Relaxed structures from a DFT study of interstitial H in amorphous In-Ga-Zn oxide (In:Ga:Zn = 1:1:2)

They can include metastable forms and reference structures, such as a clean host or a free molecule. Learned potentials proposed many of the starting structures, and made any amorphous part.

A periodic cell (Ga18HIn18O90Zn36, charge -1), relaxed in r2SCAN:
163
Lattice="12.8336 0 0 0 12.8336 0 0 0 12.8336" pbc="T T T"
O 3.038 7.209 0.072
Zn 4.878 7.92 0.088
O 7.854 9.366 0.076
Zn 5.72 12.33 0.068
O 11.426 5.334 0.176
O 8.105 5.949 0.184
Zn 11.757 1.702 0.502
O 7.609 12.726 0.69
O 3.554 2.149 1.015
Ga 8.3 1.677 1.126
O 0.585 7.081 1.105
Zn 8.124 7.646 1.055
O 12.446 12.749 1.07
Ga 2.064 1.091 1.258
O 10.139 7.866 1.254
O 1.611 10.041 1.284
Zn 3.042 11.281 1.318
O 10.118 1.421 1.449
O 0.737 2.402 1.365
O 5.51 4.694 1.413
O 9.972 10.703 1.395
Zn 7.968 10.854 1.413
Ga 2.193 6.263 1.482
O 4.899 11.448 1.546
O 5.394 7.823 1.907
In 11.599 6.515 1.963
Zn 4.081 3.594 2.129
In 10.846 12.422 2.3
O 2.494 4.805 2.636
Zn 10.411 9.232 2.623
O 2.556 12.802 2.645
O 7.825 2.189 2.814
Zn 0.71 3.639 2.819
In 6.25 6.012 2.805
O 7.93 7.174 2.906
Zn 1.129 8.97 2.87
O 2.534 7.522 3.01
O 7.094 10.549 3.104
O 12.085 8.505 3.215
O 12.153 5.027 3.279
Ga 4.271 8.147 3.302
Ga 5.353 11.088 3.29
O 9.26 12.427 3.658
O 4.577 2.761 3.844
Zn 3.843 0.962 3.896
Zn 6.479 2.912 3.944
Zn 1.192 12.213 3.903
O 4.167 9.833 3.996
O 12.156 12.622 3.953
O 4.802 6.638 4.328
O 9.383 9.411 4.292
Ga 8.406 10.968 4.326
In 9.077 1.546 4.415
O 1.116 10.289 4.432
O 6.986 4.827 4.462
In 2.919 5.696 4.536
Ga 8.421 7.837 4.529
O 5.225 12.473 4.506
O 0.708 3.306 4.746
Zn 12.049 9.587 4.841
O 9.749 6.567 4.937
O 2.282 0.715 5.122
Ga 12.573 4.843 5.095
Ga 8.758 5.038 5.206
O 9.329 3.358 5.357
O 1.09 6.145 5.353
Zn 2.752 10.019 5.434
O 7.198 1.579 5.532
O 7.026 7.836 5.697
Ga 11.654 12.626 5.718
H 2.645 0.083 5.786
Ga 6.401 12.81 5.917
O 7.684 11.421 5.954
O 10.243 0.885 6.054
Zn 1.155 2.07 6.138
O 11.114 10.879 6.081
O 3.819 4.902 6.244
In 4.415 2.729 6.337
In 6.037 5.844 6.295
O 12.145 8.245 6.305
O 2.723 8.257 6.396
Zn 10.758 6.784 6.614
Ga 0.999 7.517 6.562
O 11.661 5.009 6.665
O 2.836 11.562 6.749
O 0.217 0.381 6.784
Zn 7.876 2.958 6.843
O 8.114 5.399 6.918
Zn 7.009 9.28 6.968
O 6.113 3.746 7.163
Zn 9.34 11.331 7.173
O 5.121 9.716 7.296
Zn 11.844 9.803 7.54
O 5.674 12.624 7.615
O 1.395 3.321 7.696
Ga 4.103 8.215 7.694
Ga 4.356 11.329 7.732
O 8.699 9.623 7.751
Ga 1.311 12.103 7.788
Zn 10.402 1.565 7.873
Zn 2.887 4.639 7.935
O 5.327 6.89 8
Zn 12.518 4.115 8.19
O 0.676 10.49 8.228
O 0.723 6.979 8.276
O 8.98 2.876 8.444
O 3.934 2.942 8.511
O 10.059 6.798 8.465
O 10.152 12.471 8.463
In 8.928 5.031 8.805
O 11.774 2.367 8.981
O 1.681 0.372 9.242
Zn 2.246 2.299 9.16
In 5.729 3.568 9.28
O 3.24 8.463 9.311
O 11.415 9.153 9.296
In 9.263 8.71 9.488
O 4.067 11.56 9.541
O 2.914 5.577 9.631
Ga 1.99 7.151 9.569
In 11.8 7.074 9.694
O 6.742 1.796 9.766
Zn 6.163 6.846 9.838
In 5.808 12.819 9.808
O 7.087 5.058 9.888
O 12.385 5.069 10.005
Zn 12.787 1.084 10.069
O 7.239 8.477 10.073
Zn 0.14 10.185 10.078
Ga 10.49 12.092 10.19
In 8.565 2.384 10.593
Zn 11.377 3.524 10.625
Zn 3.588 9.941 10.571
O 9.615 4.271 10.728
O 12.27 12.093 10.685
Zn 2.823 0.064 10.891
O 0.777 7.322 10.964
O 9.563 10.652 10.966
O 9.613 0.657 11.116
O 2.43 2.161 11.074
O 10.142 7.551 11.129
O 6.797 11.476 11.095
O 1.775 10.206 11.221
O 4.983 3.815 11.358
Ga 6.729 9.625 11.402
O 4.723 0.443 11.572
In 3.604 5.44 11.589
O 5.419 6.497 11.639
O 12.421 2.296 11.659
Zn 8.454 12.143 11.848
O 4.957 9.513 11.854
Zn 4.188 2.231 12.043
Zn 0.171 5.648 11.989
Zn 9.777 5.772 12.112
Zn 1.277 3.067 12.318
O 12.264 9.624 12.252
In 6.647 4.691 12.397
In 10.253 9.26 12.462
O 7.748 2.755 12.553
In 1.31 8.577 12.585
In 0.406 11.429 12.608
O 1.881 4.864 12.657
O 2.174 12.6 12.748

A periodic cell (Ga18HIn18O90Zn36, charge -1), relaxed in HSE06:
163
Lattice="12.8336 0 0 0 12.8336 0 0 0 12.8336" pbc="T T T"
O 3.024 7.215 0.058
Zn 4.867 7.918 0.085
O 7.86 9.367 0.079
Zn 5.721 12.348 0.086
O 11.431 5.35 0.174
O 8.107 5.953 0.151
Zn 11.768 1.697 0.503
O 7.61 12.731 0.688
O 3.509 2.192 0.954
Ga 8.303 1.684 1.138
O 0.586 7.085 1.086
Zn 8.136 7.628 1.054
O 12.419 12.732 1.057
O 10.145 7.867 1.249
Ga 2.068 1.099 1.252
O 1.606 10.046 1.266
Zn 3.028 11.303 1.319
O 10.116 1.413 1.435
O 0.732 2.396 1.365
O 5.536 4.716 1.428
O 9.97 10.702 1.407
Zn 7.968 10.851 1.418
Ga 2.199 6.297 1.489
O 4.89 11.452 1.551
In 11.611 6.525 1.944
O 5.378 7.818 1.907
Zn 4.09 3.599 2.082
In 10.832 12.427 2.295
O 2.502 4.829 2.624
Zn 10.393 9.223 2.632
O 2.555 12.82 2.634
O 7.839 2.188 2.828
Zn 0.715 3.657 2.8
In 6.232 6.027 2.833
O 7.913 7.171 2.908
Zn 1.122 8.988 2.858
O 2.523 7.544 2.989
O 7.087 10.575 3.106
O 12.079 8.52 3.206
O 12.168 5.056 3.269
Ga 4.253 8.15 3.293
Ga 5.346 11.096 3.294
O 4.592 2.749 3.748
O 9.264 12.434 3.664
Zn 3.847 0.986 3.945
Zn 1.186 12.213 3.885
O 12.141 12.578 3.943
Zn 6.47 2.905 3.951
O 4.172 9.831 3.993
O 4.774 6.644 4.31
O 9.348 9.408 4.286
Ga 8.4 10.979 4.325
In 9.064 1.541 4.436
O 1.132 10.288 4.428
O 6.962 4.837 4.483
In 2.946 5.651 4.539
Ga 8.401 7.831 4.533
O 5.224 12.464 4.524
O 0.713 3.309 4.724
Zn 12.076 9.588 4.843
O 9.718 6.564 4.955
O 2.26 0.676 5.105
Ga 12.598 4.85 5.077
Ga 8.732 5.038 5.216
O 9.301 3.361 5.35
O 1.131 6.131 5.351
Zn 2.762 10.019 5.44
O 7.203 1.566 5.543
O 7.013 7.803 5.704
Ga 11.651 12.617 5.71
H 2.628 0.065 5.777
Ga 6.396 12.807 5.931
O 10.271 0.909 6.041
O 7.698 11.44 5.951
Zn 1.175 2.071 6.115
O 11.114 10.873 6.085
O 3.86 4.914 6.251
In 6.026 5.806 6.332
O 12.165 8.232 6.293
In 4.421 2.66 6.421
O 2.722 8.264 6.415
O 11.688 5.013 6.642
Zn 10.763 6.77 6.611
Ga 1.013 7.5 6.558
O 0.221 0.372 6.763
O 2.843 11.561 6.764
Zn 7.871 2.956 6.851
O 8.105 5.382 6.935
Zn 6.996 9.225 6.994
O 6.115 3.733 7.209
Zn 9.332 11.306 7.18
O 5.116 9.713 7.318
Zn 11.867 9.787 7.532
O 5.701 12.595 7.641
O 1.416 3.328 7.68
Ga 4.1 8.215 7.704
Ga 4.359 11.329 7.746
O 8.681 9.606 7.771
Ga 1.308 12.108 7.779
Zn 10.4 1.557 7.879
Zn 2.915 4.643 7.938
O 5.338 6.905 8.007
Zn 12.538 4.117 8.177
O 0.669 10.507 8.236
O 0.72 6.986 8.272
O 8.972 2.866 8.459
O 10.058 6.774 8.471
O 10.142 12.46 8.462
O 3.946 2.996 8.581
In 8.924 5.016 8.811
O 11.786 2.37 8.968
Zn 2.255 2.29 9.137
O 1.674 0.375 9.229
In 5.754 3.567 9.312
O 3.231 8.464 9.311
O 11.41 9.141 9.284
In 9.271 8.697 9.49
O 4.071 11.567 9.55
O 2.91 5.603 9.633
Ga 1.977 7.163 9.569
In 11.796 7.074 9.688
O 6.737 1.789 9.801
In 5.814 12.81 9.821
O 7.097 5.059 9.891
Zn 6.176 6.847 9.855
O 12.382 5.082 9.994
Zn 12.787 1.087 10.079
O 7.26 8.472 10.088
Zn 0.13 10.194 10.08
Ga 10.482 12.093 10.187
In 8.558 2.387 10.608
Zn 11.391 3.527 10.603
Zn 3.588 9.938 10.571
O 9.619 4.253 10.721
O 12.258 12.097 10.687
Zn 2.815 0.065 10.889
O 0.763 7.341 10.955
O 9.573 10.655 10.979
O 9.597 0.66 11.095
O 2.416 2.144 11.055
O 10.153 7.564 11.125
O 6.806 11.473 11.085
O 1.771 10.205 11.226
O 4.993 3.832 11.376
Ga 6.742 9.627 11.404
O 4.727 0.437 11.571
In 3.601 5.446 11.576
O 5.409 6.487 11.644
O 12.421 2.306 11.659
O 4.972 9.502 11.84
Zn 8.455 12.144 11.849
Zn 4.179 2.23 11.999
Zn 0.181 5.663 11.988
Zn 9.785 5.765 12.099
Zn 1.29 3.061 12.317
O 12.259 9.635 12.252
In 6.641 4.696 12.425
In 10.257 9.263 12.465
O 7.753 2.764 12.566
O 1.887 4.866 12.63
In 1.3 8.585 12.577
In 0.401 11.428 12.61
O 2.154 12.605 12.745
